Relaxed structures: P21/c Bi2O3(010) on C2/c GdNbO4(010)

2 cells of Bi2O3(010) on 3 of GdNbO4(010), with [001] along [102]; the film is strained by +3.2% and −2.4% in the plane and +0.6% along its normal. The learned potential PET-MAD placed the film on the substrate, for up to three pairs of terminations. DFT then relaxed up to 6 Å on each side of the interface, with the rest of the substrate held and the rest of the film rigid, and the same atoms of each slab alone.

The strained slab of P21/c Bi2O3(010) alone (40 Bi and 60 O atoms), relaxed in r2SCAN+rVV10:
100
Lattice="5.4927 5.3099 0 -9.7922 5.3099 0 0 0 33.6" pbc="T T F"
O -7.924 4.988 7.096
O -0.282 4.988 7.096
Bi -0.476 2.915 7.175
Bi -2.626 8.226 7.176
O 1.334 2.645 8.219
O -0.816 7.955 8.219
Bi -3.938 3.532 8.326
Bi -6.089 8.842 8.325
O -0.738 0.691 8.493
O -2.888 6.001 8.492
O -1.732 3.266 8.88
O -3.883 8.576 8.881
Bi -8.284 5.927 8.954
Bi -0.642 5.928 8.954
O -6.016 6.851 9.066
O 1.625 6.851 9.067
Bi -1.93 1.256 10.138
Bi -4.079 6.565 10.138
O -4.447 4.322 10.193
O 3.195 4.322 10.191
O 0.426 1.703 11.144
O -1.724 7.013 11.144
Bi -6.908 3.847 11.248
Bi 0.734 3.847 11.248
Bi -3.534 3.305 12.408
O -1.146 4.103 12.352
Bi -5.684 8.616 12.408
O -3.296 9.413 12.352
O -6.679 6.014 12.516
O 0.963 6.015 12.516
O -5.732 3.414 12.974
O 1.91 3.414 12.974
O -3.612 5.312 13.147
O 4.031 5.312 13.147
Bi -8.868 6.106 13.106
Bi -1.226 6.106 13.106
Bi -5.521 5.551 14.259
Bi 2.121 5.551 14.259
O -3.049 2.426 14.382
O -5.199 7.736 14.382
O -7.946 5.081 15.159
O -0.304 5.081 15.159
Bi -0.625 2.896 15.283
Bi -2.775 8.206 15.283
O 1.282 2.66 16.399
Bi -3.968 3.451 16.437
O -0.868 7.97 16.399
Bi -6.118 8.761 16.437
O -0.835 0.758 16.569
O -2.984 6.068 16.569
O -1.784 3.358 17.028
O -3.934 8.668 17.028
Bi -8.435 5.973 17.157
Bi -0.793 5.973 17.157
O -6.049 6.766 17.201
O 1.593 6.766 17.201
Bi -1.989 1.216 18.316
Bi -4.139 6.526 18.316
O -4.466 4.344 18.439
O 3.177 4.344 18.439
O 0.433 1.688 19.213
O -1.716 6.998 19.213
Bi -6.886 3.872 19.336
Bi 0.757 3.872 19.336
O -1.153 4.111 20.449
O -3.303 9.421 20.449
Bi -3.54 3.317 20.493
Bi -5.69 8.627 20.493
O -6.679 6.014 20.625
O 0.963 6.015 20.625
O -5.732 3.414 21.082
O 1.91 3.414 21.082
Bi -8.868 6.106 21.215
Bi -1.226 6.106 21.215
O -3.612 5.312 21.256
O 4.031 5.312 21.256
Bi -5.5 5.566 22.347
Bi 2.142 5.566 22.347
O -3.032 2.408 22.456
O -5.182 7.718 22.456
O -7.965 5.102 23.393
O -0.323 5.102 23.393
Bi -0.7 2.846 23.463
Bi -2.85 8.156 23.463
O 1.256 2.557 24.512
O -0.894 7.867 24.512
O -0.894 0.843 24.726
Bi -4.139 3.481 24.657
Bi 3.504 3.481 24.657
O -3.044 6.153 24.726
O -1.882 3.435 25.107
O -4.032 8.745 25.107
Bi -8.482 5.876 25.273
Bi -0.839 5.876 25.273
O -6.11 6.772 25.404
O 1.533 6.772 25.404
Bi -2.143 1.181 26.437
Bi -4.293 6.491 26.437
O -4.504 4.424 26.517
O 3.139 4.424 26.517
